Relaxed crystal structures

MgMnB4 (Pbam), relaxed in HSE06:
{"group": "Pbam", "cell": {"a": 5.822, "b": 11.188, "c": 3.21}, "sites": [["Mg", "4g", 0.1252, 0.1509, 0], ["Mn", "4g", 0.1363, 0.4115, 0], ["B", "4h", 0.2901, 0.3146, 0.5], ["B", "4h", 0.3655, 0.4697, 0.5], ["B", "4h", 0.3854, 0.0489, 0.5], ["B", "4h", 0.4794, 0.1942, 0.5]]}

MgMnB4 (Pbam), no spin, relaxed in HSE06:
{"group": "Pbam", "cell": {"a": 5.73, "b": 11.091, "c": 3.206}, "sites": [["Mg", "4g", 0.122, 0.1525, 0], ["Mn", "4g", 0.1206, 0.4212, 0], ["B", "4h", 0.2868, 0.3159, 0.5], ["B", "4h", 0.3665, 0.4666, 0.5], ["B", "4h", 0.3836, 0.0498, 0.5], ["B", "4h", 0.4822, 0.1949, 0.5]]}

GeSiB6 (Imma), relaxed in HSE06:
{"group": "Imma", "cell": {"a": 8.42, "b": 12.689, "c": 6.182}, "sites": [["Ge", "8i", 0.2286, 0.25, 0.0561], ["Si", "8h", 0, 0.1544, 0.5025], ["B", "16j", 0.1085, 0.11, 0.0013], ["B", "16j", 0.1744, 0.999, 0.1559], ["B", "8h", 0, 0.069, 0.229], ["B", "8h", 0, 0.0723, 0.7743]]}

GeB3 (Imma), relaxed in HSE06:
{"group": "Imma", "cell": {"a": 8.451, "b": 12.795, "c": 6.266}, "sites": [["Ge", "8i", 0.2245, 0.25, 0.0597], ["Ge", "8h", 0, 0.152, 0.5037], ["B", "16j", 0.1086, 0.1097, 0.0029], ["B", "16j", 0.1751, 0.9986, 0.1546], ["B", "8h", 0, 0.0671, 0.225], ["B", "8h", 0, 0.0716, 0.7805]]}

SnGeB6 (Imma), relaxed in HSE06:
{"group": "Imma", "cell": {"a": 8.691, "b": 13.413, "c": 6.263}, "sites": [["Sn", "8i", 0.223, 0.25, 0.0326], ["Ge", "8h", 0, 0.1498, 0.504], ["B", "16j", 0.1041, 0.1027, -0.0027], ["B", "16j", 0.173, 1.0004, 0.1574], ["B", "8h", 0, 0.067, 0.2249], ["B", "8h", 0, 0.0654, 0.7745]]}

SnGe3B12 (Ima2), relaxed in HSE06:
{"group": "Ima2", "cell": {"a": 13.097, "b": 6.259, "c": 8.583}, "sites": [["Sn", "4b", 0.25, 0.0463, 0.228], ["Ge", "4b", 0.25, 0.0455, 0.7803], ["Ge", "8c", 0.1513, 0.5043, 0.0092], ["B", "8c", 0.1048, -0.0006, 0.1031], ["B", "8c", 0.1075, -0.0007, 0.891], ["B", "8c", 0.9997, 0.1555, 0.1716], ["B", "8c", 0.9998, 0.1568, 0.8239], ["B", "8c", 0.0675, 0.2251, -0.0015], ["B", "8c", 0.0681, 0.7768, -0.0018]]}

SnGe3B12 (Imm2), relaxed in r2SCAN:
{"group": "Imm2", "cell": {"a": 8.606, "b": 13.123, "c": 6.271}, "sites": [["Sn", "4c", 0.2244, 0, 0.046], ["Ge", "4c", 0.2749, 0, 0.4549], ["Ge", "4d", 0, 0.0987, 0.5036], ["Ge", "4d", 0, 0.4014, 0.4951], ["B", "8e", 0.1044, 0.148, -0.0013], ["B", "8e", 0.1078, 0.3603, -0.0003], ["B", "8e", 0.1738, 0.2525, 0.1559], ["B", "8e", 0.1738, 0.2519, 0.8424], ["B", "4d", 0, 0.1852, 0.2251], ["B", "4d", 0, 0.3202, 0.7746], ["B", "4d", 0, 0.1843, 0.7753], ["B", "4d", 0, 0.321, 0.2217]]}

SnGe3B12 (Ima2), relaxed in r2SCAN:
{"group": "Ima2", "cell": {"a": 8.498, "b": 6.42, "c": 13.035}, "sites": [["Sn", "4b", 0.25, 0.2564, 0.154], ["Ge", "4b", 0.25, 0.2534, 0.3561], ["Ge", "8c", 0.4705, 0.8137, 0.2531], ["B", "8c", 0.36, 0.7571, 0.1089], ["B", "8c", 0.358, 0.745, 0.8914], ["B", "8c", 0.426, 0.9037, 0.9977], ["B", "8c", 0.426, 0.5974, 0.0022], ["B", "4b", 0.25, 0.9681, 0.0639], ["B", "4b", 0.25, 0.5278, 0.9355], ["B", "4b", 0.25, 0.5438, 0.0706], ["B", "4b", 0.25, 0.9655, 0.9285]]}

SnGe7B24 (Cm), relaxed in HSE06:
{"group": "Im", "cell": {"a": 8.522, "b": 12.946, "c": 6.261, "beta": 89.78}, "sites": [["Sn", "2a", 0.2295, 0, 0.047], ["Ge", "2a", 0.7812, 0, 0.0596], ["Ge", "2a", 0.2768, 0, 0.4542], ["Ge", "2a", 0.7247, 0, 0.4412], ["Ge", "4b", 0.0003, 0.0983, 0.5041], ["Ge", "4b", 0.5111, 0.0983, 0.9959], ["B", "4b", 0.1048, 0.1457, 0.0001], ["B", "4b", 0.8921, 0.1426, 0.0023], ["B", "4b", 0.1086, 0.3601, 0.9976], ["B", "4b", 0.8922, 0.3598, 0.9999], ["B", "4b", 0.1744, 0.2519, 0.1545], ["B", "4b", 0.8255, 0.252, 0.1561], ["B", "4b", 0.174, 0.2502, 0.8445], ["B", "4b", 0.8252, 0.2503, 0.8447], ["B", "4b", -0.0004, 0.184, 0.2255], ["B", "4b", 0.0007, 0.3187, 0.7751], ["B", "4b", -0.001, 0.1815, 0.7782], ["B", "4b", 0.0011, 0.3212, 0.221]]}

SnGe7B24 (Cm), relaxed in HSE06:
{"group": "Im", "cell": {"a": 12.908, "b": 8.464, "c": 6.338, "beta": 90.25}, "sites": [["Sn", "2a", 0.1535, 0, 0.5076], ["Ge", "2a", 0.3557, 0, 0.5025], ["Ge", "2a", 0.848, 0, 0.4957], ["Ge", "2a", 0.6516, 0, 0.4969], ["Ge", "4b", 0.2498, 0.2236, 0.0606], ["Ge", "4b", 0.7524, 0.2202, 0.9367], ["B", "4b", 0.1075, 0.1097, 0.0069], ["B", "4b", 0.89, 0.108, 0.9957], ["B", "4b", 0.9968, 0.1758, 0.1545], ["B", "4b", 0.0006, 0.1758, 0.8476], ["B", "2a", 0.0627, 0, 0.2199], ["B", "2a", 0.9323, 0, 0.7763], ["B", "2a", 0.0682, 0, 0.7923], ["B", "2a", 0.9264, 0, 0.2177], ["B", "4b", 0.3911, 0.1086, 0.0034], ["B", "4b", 0.6103, 0.109, 0.9968], ["B", "4b", 0.5023, 0.1756, 0.154], ["B", "4b", 0.4986, 0.1755, 0.8469], ["B", "2a", 0.4353, 0, 0.223], ["B", "2a", 0.5675, 0, 0.7767], ["B", "2a", 0.4299, 0, 0.7828], ["B", "2a", 0.5729, 0, 0.218]]}
